Relaxed surfaces of BaTaO3 (Pm-3m)

Miller indices refer to the conventional cell with roughly a = 4.1 Å. A slab's termination, or an adsorbate's site, needn't be the most stable one. Unless it was free, the lattice is the bulk crystal's, which may come from another functional.

A (100) slab (8 Ba, 24 O and 8 Ta atoms), relaxed in r2SCAN:
40
Lattice="4.092 0 0 0 8.1841 0 0 0 32.1681" pbc="T T F"
Ba 0 0.027 7.977
O 2.046 6.457 7.994
Ta 2.046 6.151 9.795
O 2.046 4.115 9.933
O 0 2.089 9.96
Ta 2.046 2.173 9.992
O 0 6.19 10
O 2.046 8.166 10.073
Ba 0 4.123 11.929
O 2.046 1.917 12.018
O 2.046 6.071 12.036
Ba 0 8.152 11.958
O 0 2.006 14.046
Ta 2.046 2.001 14.032
O 2.046 4.041 14.04
Ta 2.046 6.096 14.035
O 0 6.094 14.054
O 2.046 8.128 14.075
O 2.046 1.985 16.089
Ba 0 4.043 16.081
O 2.046 6.078 16.079
Ba 0 8.135 16.087
O 0 2.002 18.114
Ta 2.046 2.004 18.133
O 2.046 4.036 18.093
O 0 6.098 18.122
Ta 2.046 6.093 18.136
O 2.046 8.133 18.129
O 2.046 1.979 20.132
Ba 0 0.031 20.239
Ba 0 4.06 20.211
O 2.046 6.009 20.15
O 2.046 4.074 22.095
O 2.046 0.023 22.235
O 0 2.098 22.168
O 0 6.181 22.208
Ta 2.046 6.265 22.176
Ta 2.046 2.059 22.373
O 2.046 2.365 24.174
Ba 0 4.119 24.191

A (100) slab (4 Ba, 12 O and 4 Ta atoms), relaxed in r2SCAN with the first 10 atoms held:
20
Lattice="4.092 0 0 0 4.092 0 0 0 30.1221" pbc="T T F"
O 2.046 0 11.992
O 0 2.046 11.992
Ta 2.046 2.046 11.992
Ba 0 0 14.038
O 2.046 2.046 14.038
O 2.046 0 16.084
O 0 2.046 16.084
Ta 2.046 2.046 16.084
Ba 0 0 18.13
O 2.046 2.046 18.13
O 2.046 0 7.928
O 0 2.046 7.928
Ta 2.046 2.046 8.005
Ba 0 0 9.87
O 2.046 2.046 9.948
O 2.046 0 20.184
O 0 2.046 20.184
Ta 2.046 2.046 20.197
Ba 0 0 22.217
O 2.046 2.046 22.158

A (210) slab (12 Ba, 36 O and 12 Ta atoms), relaxed in r2SCAN:
60
Lattice="8.1841 0 0 0 9.1501 0 0 0 26.7801" pbc="T T F"
Ba 0.274 0.066 7.951
O 2 4.325 7.984
Ta 2.171 2.778 8.931
O 1.916 7.333 8.949
O 4.116 2.687 9.012
O 6.247 7.063 8.99
O 8.093 2.613 9.059
O 6.154 0.608 9.23
Ta 6.14 2.521 9.171
Ba 4.021 5.661 9.159
Ba 0.087 5.451 9.509
O 2.022 0.87 9.876
O 6.081 4.016 10.442
Ta 6.128 8.139 10.512
Ta 2.074 8.21 10.623
O 4.094 8.174 10.66
O 8.169 8.272 10.681
O 1.976 3.532 10.786
O 2.034 6.379 11.601
O 6.13 6.487 11.649
Ba 0.062 1.775 11.678
Ba 4.026 1.778 11.669
O 6.104 0.062 12.4
Ta 6.113 4.642 12.396
O 8.158 4.602 12.437
Ta 2.033 4.586 12.495
O 4.071 4.587 12.457
O 2.049 9.126 12.542
O 6.125 2.765 13.267
Ba 4.087 7.316 13.394
Ba 8.179 7.324 13.386
O 2.033 2.725 13.513
O 6.141 5.515 14.238
O 4.066 0.888 14.343
Ta 6.125 0.904 14.285
O 8.163 0.903 14.324
Ta 2.021 0.848 14.384
O 2.012 5.428 14.381
Ba 4.154 3.715 15.102
Ba 8.118 3.712 15.111
O 2.038 8.153 15.131
O 6.126 8.262 15.18
O 6.068 1.958 15.994
O 4.077 6.368 16.099
O 0.002 6.466 16.12
Ta 6.166 6.43 16.158
O 1.989 1.474 16.339
Ta 2.036 6.501 16.268
O 6.114 4.62 16.904
Ba 4.179 0.039 17.271
Ta 2.048 2.969 17.609
O 2.062 4.882 17.55
Ba 8.113 8.979 17.621
O 4.001 2.877 17.721
Ta 6.263 2.712 17.849
O 0.024 2.803 17.768
O 6.008 7.307 17.831
O 2.155 7.577 17.79
O 6.092 1.165 18.796
Ba 4.366 5.424 18.829

A (221) slab (16 Ba, 48 O and 16 Ta atoms), relaxed in r2SCAN with the first 26 atoms held:
80
Lattice="9.1501 0 0 -3.66 10.9801 0 0 0 26.7121" pbc="T T F"
O 4.575 0 11.992
Ta -0.915 2.745 11.992
O 3.66 2.745 11.992
O 2.745 5.49 11.992
Ta -2.745 8.235 11.992
O 1.83 8.235 11.992
Ba 1.83 0.61 12.674
O 0.915 3.355 12.674
Ba 0 6.1 12.674
O -0.915 8.845 12.674
O 8.235 1.22 13.356
Ta 2.745 3.965 13.356
O 7.32 3.965 13.356
O 6.405 6.71 13.356
Ta 0.915 9.455 13.356
O 5.49 9.455 13.356
Ba 5.49 1.83 14.038
O 4.575 4.575 14.038
Ba 3.66 7.32 14.038
O 2.745 10.065 14.038
O 2.745 2.44 14.72
O 1.83 5.185 14.72
Ta 6.405 5.185 14.72
O 0.915 7.93 14.72
O 0 10.675 14.72
Ta 4.575 10.675 14.72
Ba 5.325 7.243 7.93
O 5.199 9.906 7.968
O 0.641 1.712 8.102
O -1.077 7.465 8.149
Ba 7.133 2.655 8.394
Ta 3.333 10.193 8.455
O 6.688 5.144 8.555
Ta 0.477 0.273 9.213
Ta -0.943 6.004 9.248
O 2.836 8.522 9.214
O 5.641 0.3 9.311
O 4.638 2.958 9.365
O 3.665 5.85 9.357
Ba 1.926 3.618 9.507
Ba -0.035 9.26 9.781
O 2.784 0.896 10.026
O 0.944 6.429 10.01
Ta 4.51 1.554 10.577
Ta 2.757 6.947 10.587
O -2.735 9.711 10.62
O -0.882 4.192 10.653
O 0.004 1.432 10.782
O -1.745 6.932 10.812
Ba 5.464 4.844 11.155
O 4.584 7.61 11.343
O 6.418 2.116 11.365
Ba 3.637 10.362 11.524
Ba 0.023 3.06 15.191
O 0.904 0.299 15.352
O -0.913 5.774 15.367
Ba -1.792 8.525 15.541
O 6.449 3.582 15.935
O 4.57 9.036 15.901
Ta 2.802 0.886 16.13
O 7.339 0.878 16.084
O 5.518 6.319 16.081
Ta 0.926 6.431 16.123
O 4.519 1.535 16.679
O 2.747 6.957 16.71
Ba 3.766 4.228 17.032
Ba 1.638 9.787 17.093
O 0.031 7.524 17.338
O -0.977 10.412 17.336
O 0.79 4.778 17.416
O 1.772 2.06 17.521
Ta 6.788 2.362 17.503
Ta 4.464 7.813 17.453
O 6.193 8.025 18.169
Ta 0.378 3.104 18.267
Ba -1.782 5.795 18.328
O 5.804 3.448 18.596
O 3.674 9.03 18.578
O 8.193 1.76 18.758
Ba -3.138 10.532 18.751

A (310) slab (8 Ba, 24 O and 8 Ta atoms), relaxed in r2SCAN with the first 15 atoms held:
40
Lattice="4.092 0 0 0 12.9402 0 0 0 25.5051" pbc="T T F"
Ba 0 1.294 11.135
O 0 7.764 11.135
Ta 2.046 7.764 11.135
O 2.046 5.823 11.782
O 2.046 12.293 11.782
O 0 3.882 12.429
Ta 2.046 3.882 12.429
Ba 0 10.352 12.429
O 2.046 1.941 13.076
O 2.046 8.411 13.076
O 0 0 13.723
Ta 2.046 0 13.723
Ba 0 6.47 13.723
O 2.046 4.529 14.37
O 2.046 10.999 14.37
O 2.046 4.267 7.947
O 2.046 10.725 8.132
Ba 0 9.174 8.534
O 0 2.495 8.681
Ta 2.046 2.59 8.7
O 2.046 0.597 9.236
O 2.046 7.273 9.269
Ba 0 5.295 9.415
Ta 2.046 11.65 9.746
O 0 11.6 9.903
O 2.046 3.19 10.523
O 2.046 9.732 10.626
Ba 0 2.616 14.835
O 0 9.034 15.047
Ta 2.046 9.057 15.104
O 2.046 7.134 15.635
O 2.046 0.663 15.714
O 0 5.013 16.353
Ba 0 11.731 16.415
Ta 2.046 4.811 16.485
O 2.046 9.777 16.873
Ta 2.046 1.919 17.341
O 0 1.635 17.364
Ba 0 7.496 17.459
O 2.046 3.693 18.049

A (110) slab (5 Ba, 15 O and 5 Ta atoms), relaxed in r2SCAN:
25
Lattice="4.092 0 0 0 5.787 0 0 0 30.2675" pbc="T T F"
O 2.046 1.518 8.077
Ba 0 3.041 8.938
Ta 2.046 0.189 9.311
O 0 0.003 9.397
O 2.046 4.241 10.793
O 2.046 1.298 10.977
O 0 2.856 12.239
Ta 2.046 2.876 12.197
Ba 0 5.744 12.208
O 2.046 1.438 13.725
O 2.046 4.316 13.691
Ba 0 2.864 15.134
O 0 5.762 15.134
Ta 2.046 5.768 15.134
O 2.046 1.438 16.542
O 2.046 4.316 16.577
O 0 2.856 18.028
Ta 2.046 2.876 18.071
Ba 0 5.744 18.059
O 2.046 1.298 19.291
O 2.046 4.241 19.474
O 0 0.003 20.871
Ta 2.046 0.189 20.956
Ba 0 3.041 21.329
O 2.046 1.518 22.19

A (111) slab (12 Ba, 36 O and 12 Ta atoms), relaxed in r2SCAN:
60
Lattice="5.787 0 0 0 10.0234 0 0 0 29.9752" pbc="T T F"
Ta 0 10.012 8.378
Ba 0 3.618 8.824
O 1.502 0.891 8.933
O 4.285 0.891 8.933
Ba 2.894 7.871 8.854
O 0 8.24 8.932
O 2.894 3.282 9.204
O 1.386 5.857 9.231
O 4.401 5.857 9.231
Ta 2.894 1.753 10.228
Ta 0 6.602 10.278
Ba 2.894 4.973 11.318
O 1.441 2.464 11.44
O 4.346 2.464 11.44
O 1.441 7.564 11.441
O 4.346 7.564 11.441
O 2.894 10.012 11.397
O 0 5.016 11.485
Ba 0 0.002 11.613
Ta 0 3.317 12.639
Ta 2.894 8.367 12.617
O 0 1.676 13.826
Ba 2.894 1.679 13.803
O 1.444 4.166 13.796
O 4.343 4.166 13.796
Ba 0 6.674 13.819
O 2.894 6.69 13.776
O 1.459 9.185 13.818
O 4.328 9.185 13.818
Ta 2.894 5.01 14.935
Ta 0 0.001 15.04
O 2.894 3.335 16.15
O 1.45 0.846 16.179
O 4.337 0.846 16.179
Ba 0 3.333 16.172
O 1.435 5.85 16.157
O 4.352 5.85 16.157
O 0 8.345 16.199
Ba 2.894 8.361 16.156
Ta 2.894 1.695 17.336
Ta 0 6.668 17.358
Ba 2.894 5.009 18.362
O 1.452 2.547 18.535
O 4.335 2.547 18.535
O 1.452 7.471 18.534
O 4.335 7.471 18.534
O 2.894 10.02 18.49
O 0 5.023 18.578
Ba 0 0.038 18.658
Ta 0 3.258 19.748
Ta 2.894 8.433 19.697
O 1.507 9.178 20.744
O 4.28 9.178 20.744
O 0 1.73 20.771
O 1.391 4.12 21.042
O 4.396 4.12 21.042
O 2.894 6.795 21.043
Ba 0 7.164 21.121
Ba 2.894 1.393 21.151
Ta 2.894 5.023 21.598

A (211) slab (14 Ba, 42 O and 14 Ta atoms), relaxed in r2SCAN with the first 24 atoms held:
70
Lattice="7.0876 0 0 0 11.574 0 0 0 27.494" pbc="T T F"
O 4.725 1.447 12.076
O 4.725 4.34 12.076
O 4.725 7.234 12.076
O 4.725 10.127 12.076
O 0 0 12.912
Ba 0 2.894 12.912
Ta 3.544 2.894 12.912
O 0 5.787 12.912
Ba 0 8.681 12.912
Ta 3.544 8.681 12.912
O 2.363 1.447 13.747
O 2.363 4.34 13.747
O 2.363 7.234 13.747
O 2.363 10.127 13.747
Ta 1.181 0 14.582
Ba 4.725 0 14.582
O 4.725 2.894 14.582
Ta 1.181 5.787 14.582
Ba 4.725 5.787 14.582
O 4.725 8.681 14.582
O 0 1.447 15.418
O 0 4.34 15.418
O 0 7.234 15.418
O 0 10.127 15.418
O 1.625 4.295 7.828
Ba 0.397 11.571 7.955
O 6.899 8.994 8.12
Ta 2.968 5.512 8.405
O 2.199 1.683 8.731
O 2.274 7.259 8.704
O 2.227 10.044 8.906
Ta 1.441 3.225 9.436
Ba 4.59 8.791 9.368
Ba 4.863 2.798 9.547
Ta 1.039 8.663 9.455
O 4.526 5.67 9.59
O 4.971 11.553 9.569
O 7.069 4.351 10.423
O 7.016 7.254 10.444
O 0.032 1.399 10.513
O 0.049 10.101 10.565
Ba 2.42 0.046 11.061
Ta 5.948 0.011 11.196
Ta 5.889 5.768 11.201
O 2.331 2.922 11.296
O 2.371 8.628 11.297
Ba 2.311 5.852 11.438
Ba 2.411 2.958 16.057
O 2.371 0.022 16.193
O 2.377 5.736 16.209
Ta 5.921 2.886 16.291
Ta 5.861 8.678 16.3
Ba 2.302 8.726 16.432
O 4.676 7.211 16.922
O 4.799 4.355 17.05
O 4.692 10.082 16.984
O 4.735 1.452 17.071
O 0.197 2.768 17.908
O 6.844 8.671 17.921
Ta 3.668 5.77 18.027
Ba 6.939 11.474 17.954
Ta 3.29 0.329 18.061
Ba 0.126 5.896 18.118
O 2.491 7.154 18.592
O 2.446 4.361 18.789
O 2.515 10.364 18.753
Ta 1.751 2.617 19.091
O 4.909 6.107 19.356
Ba 4.316 8.674 19.544
O 3.093 1.396 19.665

A (100) slab (16 Ba, 48 O and 16 Ta atoms), relaxed in r2SCAN:
80
Lattice="5.787 0 0 0 11.574 0 0 0 32.1681" pbc="T T F"
O 2.894 0.258 8.027
O 0 2.636 8.027
Ba 2.894 2.968 8
Ba 0 11.5 8
Ta 0 2.951 9.895
O 1.447 7.234 9.939
O 4.34 7.234 9.939
Ta 2.894 11.517 9.895
O 1.449 4.3 9.974
O 4.338 4.3 9.974
Ta 2.894 5.894 9.985
Ta 0 8.574 9.985
O 1.445 10.168 9.974
O 4.342 10.168 9.974
O 1.447 1.447 10.068
O 4.34 1.447 10.068
Ba 0 5.758 11.939
Ba 2.894 8.709 11.939
Ba 0 0.022 11.985
O 0 2.907 12.046
Ba 2.894 2.872 11.985
O 2.894 5.684 11.984
O 0 8.783 11.984
O 2.894 11.56 12.046
Ta 2.894 5.788 14.01
O 1.447 7.234 13.99
O 4.34 7.234 13.99
Ta 0 8.679 14.01
O 1.447 1.447 14.069
O 4.34 1.447 14.069
Ta 0 2.902 14.056
O 1.438 4.335 14.067
O 4.349 4.335 14.067
O 1.456 10.133 14.067
O 4.331 10.133 14.067
Ta 2.894 11.565 14.056
Ba 0 0.002 16.098
O 2.894 0.015 16.097
O 0 2.879 16.097
Ba 2.894 2.892 16.098
Ba 0 5.789 16.07
O 2.894 5.802 16.071
O 0 8.666 16.071
Ba 2.894 8.679 16.07
O 1.456 4.346 18.101
O 4.331 4.346 18.101
Ta 2.894 5.778 18.112
O 1.447 7.234 18.099
O 4.34 7.234 18.099
Ta 0 8.689 18.112
O 1.438 10.122 18.101
O 4.349 10.122 18.101
Ta 2.894 0.001 18.158
O 1.447 1.447 18.178
O 4.34 1.447 18.178
Ta 0 2.892 18.158
O 2.894 5.773 20.122
O 0 8.694 20.122
Ba 2.894 2.922 20.23
O 0 2.996 20.185
Ba 0 5.809 20.183
Ba 2.894 8.659 20.183
Ba 0 11.545 20.23
O 2.894 11.471 20.185
O 1.447 7.234 22.1
O 4.34 7.234 22.1
Ta 2.894 0.107 22.183
O 1.447 1.447 22.229
O 4.34 1.447 22.229
Ta 0 2.787 22.183
O 1.445 4.381 22.194
O 4.342 4.381 22.194
O 1.449 10.087 22.194
O 4.338 10.087 22.194
Ta 2.894 5.73 22.273
Ta 0 8.738 22.273
O 2.894 6.045 24.141
O 0 8.423 24.141
Ba 0 5.713 24.168
Ba 2.894 8.755 24.168
